Relaxed structures from a DFT study of SiCl4 adsorbed on bare GaAs(110)

They can include metastable forms and reference structures, such as a clean host or a free molecule. Learned potentials proposed many of the starting structures, and made any amorphous part.

A slab (As30Cl4Ga30Si), relaxed in r2SCAN+rVV10 with the first 24 atoms held:
65
Lattice="11.9803 0 0 0 11.2952 0 0 0 29" pbc="T T F"
As 1.997 1.584 5
As 5.99 1.583 5.001
As 9.984 1.584 5
As 1.997 7.231 5
As 5.99 7.231 5
As 9.984 7.231 5
Ga 0 0.397 5.671
Ga 3.993 0.396 5.671
Ga 7.987 0.396 5.671
Ga 0 6.044 5.671
Ga 3.993 6.044 5.671
Ga 7.987 6.044 5.671
Ga 1.996 2.787 7.159
Ga 5.99 2.787 7.159
Ga 9.984 2.787 7.159
As 0 4.211 7.239
As 3.993 4.21 7.239
As 7.987 4.21 7.239
Ga 1.997 8.434 7.158
Ga 5.99 8.434 7.159
Ga 9.984 8.434 7.158
As 0 9.858 7.238
As 3.994 9.858 7.238
As 7.987 9.858 7.238
Ga 3.998 0.005 9.226
Ga 7.987 0 9.233
Ga 11.976 0.005 9.226
As 1.996 1.435 9.235
As 5.992 1.439 9.234
As 9.982 1.439 9.234
Ga 0.001 5.639 9.239
Ga 3.993 5.638 9.238
Ga 7.987 5.639 9.235
As 1.997 7.074 9.223
As 5.991 7.072 9.231
As 9.982 7.073 9.23
As 0.005 4.217 11.242
As 3.988 4.216 11.243
As 7.987 4.212 11.236
As 4.003 9.85 11.204
As 7.987 9.855 11.223
As 11.97 9.85 11.204
Ga 1.996 2.783 11.315
Ga 5.986 2.792 11.31
Ga 9.988 2.793 11.309
Ga 1.997 8.448 11.274
Ga 5.995 8.425 11.301
Ga 9.978 8.425 11.301
Ga 4.002 0.374 12.777
Ga 7.986 0.394 12.789
Ga 11.972 0.375 12.777
Ga 7.987 6.048 12.803
Ga 0.012 6.05 12.822
Ga 3.981 6.051 12.821
As 1.997 7.289 13.431
As 1.997 1.533 13.451
As 5.987 1.574 13.462
As 9.986 1.574 13.462
As 5.991 7.239 13.469
As 9.983 7.239 13.468
Cl 0.3 4.271 15.363
Cl 3.667 4.28 15.387
Si 1.975 4.532 16.492
Cl 1.964 6.382 17.287
Cl 1.967 3.134 17.947

A slab (As30Cl4Ga30Si), relaxed in r2SCAN+rVV10 with the first 24 atoms held:
65
Lattice="11.9803 0 0 0 11.2952 0 0 0 29" pbc="T T F"
As 1.997 1.584 5
As 5.99 1.583 5.001
As 9.984 1.584 5
As 1.997 7.231 5
As 5.99 7.231 5
As 9.984 7.231 5
Ga 0 0.397 5.671
Ga 3.993 0.396 5.671
Ga 7.987 0.396 5.671
Ga 0 6.044 5.671
Ga 3.993 6.044 5.671
Ga 7.987 6.044 5.671
Ga 1.996 2.787 7.159
Ga 5.99 2.787 7.159
Ga 9.984 2.787 7.159
As 0 4.211 7.239
As 3.993 4.21 7.239
As 7.987 4.21 7.239
Ga 1.997 8.434 7.158
Ga 5.99 8.434 7.159
Ga 9.984 8.434 7.158
As 0 9.858 7.238
As 3.994 9.858 7.238
As 7.987 9.858 7.238
As 1.998 1.425 9.23
As 5.989 1.425 9.231
As 9.984 1.426 9.223
Ga 3.994 5.648 9.233
Ga 0.004 5.653 9.227
Ga 7.983 5.653 9.227
As 1.999 7.087 9.233
As 5.989 7.087 9.234
As 9.984 7.083 9.235
Ga 0 11.286 9.238
Ga 3.994 11.287 9.234
Ga 7.988 11.286 9.238
As 0.01 4.203 11.204
As 3.994 4.207 11.223
As 7.977 4.203 11.204
As 3.994 9.859 11.236
As 7.993 9.864 11.242
As 11.975 9.864 11.242
Ga 2.002 2.778 11.301
Ga 5.986 2.778 11.301
Ga 9.984 2.801 11.274
Ga 1.993 8.44 11.309
Ga 5.995 8.44 11.309
Ga 9.984 8.431 11.315
Ga 3.994 0.401 12.803
Ga 8 0.404 12.821
Ga 11.969 0.403 12.822
Ga 0.009 6.022 12.777
Ga 3.994 6.042 12.789
Ga 7.979 6.022 12.777
As 9.984 1.642 13.431
As 1.998 1.592 13.468
As 5.99 1.591 13.469
As 1.994 7.222 13.462
As 5.994 7.222 13.462
As 9.984 7.181 13.451
Cl 8.31 9.925 15.378
Cl 11.677 9.923 15.368
Si 9.997 10.184 16.49
Cl 10.001 0.741 17.28
Cl 10.002 8.791 17.948

A slab (As30Cl4Ga30Si), relaxed in r2SCAN+rVV10 with the first 24 atoms held:
65
Lattice="11.9803 0 0 0 11.2952 0 0 0 29" pbc="T T F"
As 1.997 1.584 5
As 5.99 1.583 5.001
As 9.984 1.584 5
As 1.997 7.231 5
As 5.99 7.231 5
As 9.984 7.231 5
Ga 0 0.397 5.671
Ga 3.993 0.396 5.671
Ga 7.987 0.396 5.671
Ga 0 6.044 5.671
Ga 3.993 6.044 5.671
Ga 7.987 6.044 5.671
Ga 1.996 2.787 7.159
Ga 5.99 2.787 7.159
Ga 9.984 2.787 7.159
As 0 4.211 7.239
As 3.993 4.21 7.239
As 7.987 4.21 7.239
Ga 1.997 8.434 7.158
Ga 5.99 8.434 7.159
Ga 9.984 8.434 7.158
As 0 9.858 7.238
As 3.994 9.858 7.238
As 7.987 9.858 7.238
As 1.996 1.425 9.23
As 5.99 1.426 9.223
As 9.985 1.425 9.23
Ga 0 5.648 9.233
Ga 3.989 5.653 9.227
Ga 7.991 5.653 9.227
As 1.995 7.087 9.233
As 5.99 7.083 9.235
As 9.985 7.087 9.233
Ga 0 11.287 9.234
Ga 3.994 11.286 9.238
Ga 7.986 11.286 9.238
As 0 4.207 11.223
As 3.983 4.203 11.204
As 7.997 4.203 11.204
As 0 9.859 11.236
As 3.999 9.864 11.242
As 7.981 9.864 11.242
Ga 1.992 2.777 11.301
Ga 5.99 2.801 11.274
Ga 9.989 2.778 11.301
Ga 2.001 8.44 11.309
Ga 5.99 8.431 11.315
Ga 9.979 8.44 11.309
Ga 0 0.4 12.803
Ga 4.006 0.403 12.821
Ga 7.975 0.403 12.822
Ga 0 6.042 12.789
Ga 3.985 6.022 12.777
Ga 7.996 6.022 12.777
As 5.99 1.642 13.431
As 1.996 1.591 13.469
As 9.984 1.591 13.468
As 2 7.222 13.462
As 5.99 7.181 13.451
As 9.981 7.222 13.462
Cl 4.31 9.924 15.374
Cl 7.677 9.921 15.368
Si 5.995 10.177 16.488
Cl 6 0.731 17.286
Cl 5.998 8.778 17.94

A slab (As30Cl4Ga30Si), relaxed in r2SCAN+rVV10 with the first 24 atoms held:
65
Lattice="11.9803 0 0 0 11.2952 0 0 0 29" pbc="T T F"
As 1.997 1.584 5
As 5.99 1.583 5.001
As 9.984 1.584 5
As 1.997 7.231 5
As 5.99 7.231 5
As 9.984 7.231 5
Ga 0 0.397 5.671
Ga 3.993 0.396 5.671
Ga 7.987 0.396 5.671
Ga 0 6.044 5.671
Ga 3.993 6.044 5.671
Ga 7.987 6.044 5.671
Ga 1.996 2.787 7.159
Ga 5.99 2.787 7.159
Ga 9.984 2.787 7.159
As 0 4.211 7.239
As 3.993 4.21 7.239
As 7.987 4.21 7.239
Ga 1.997 8.434 7.158
Ga 5.99 8.434 7.159
Ga 9.984 8.434 7.158
As 0 9.858 7.238
As 3.994 9.858 7.238
As 7.987 9.858 7.238
As 1.993 1.427 9.228
As 5.983 1.406 9.209
As 9.993 1.421 9.231
Ga 0.001 5.639 9.236
Ga 3.989 5.658 9.227
Ga 7.991 5.665 9.218
As 1.991 7.082 9.233
As 5.989 7.096 9.244
As 9.992 7.083 9.229
Ga 0.007 11.275 9.245
Ga 3.971 11.278 9.25
Ga 7.999 11.292 9.231
Ga 5.981 2.89 11.157
As 0.011 4.197 11.223
As 3.961 4.233 11.22
As 8.008 4.226 11.196
As 0.011 9.836 11.242
As 7.987 9.833 11.215
As 3.979 9.892 11.249
Ga 1.998 2.748 11.312
Ga 9.991 2.787 11.288
Ga 2.023 8.413 11.324
Ga 5.946 8.438 11.34
Ga 9.994 8.407 11.319
Ga 8.183 0.328 12.793
Ga 0.04 0.378 12.803
Ga 0.004 6.026 12.797
Ga 7.962 6.008 12.828
Ga 4.004 6.026 12.852
As 5.971 1.356 13.111
Ga 3.77 0.034 13.218
As 1.964 1.626 13.486
As 10.053 1.608 13.489
As 1.988 7.213 13.487
As 5.995 7.245 13.478
As 9.978 7.2 13.469
Si 6.089 2.729 14.98
Cl 7.716 4.005 15.024
Cl 4.013 10.123 15.024
Cl 4.417 3.926 15.112
Cl 6.191 1.627 16.675
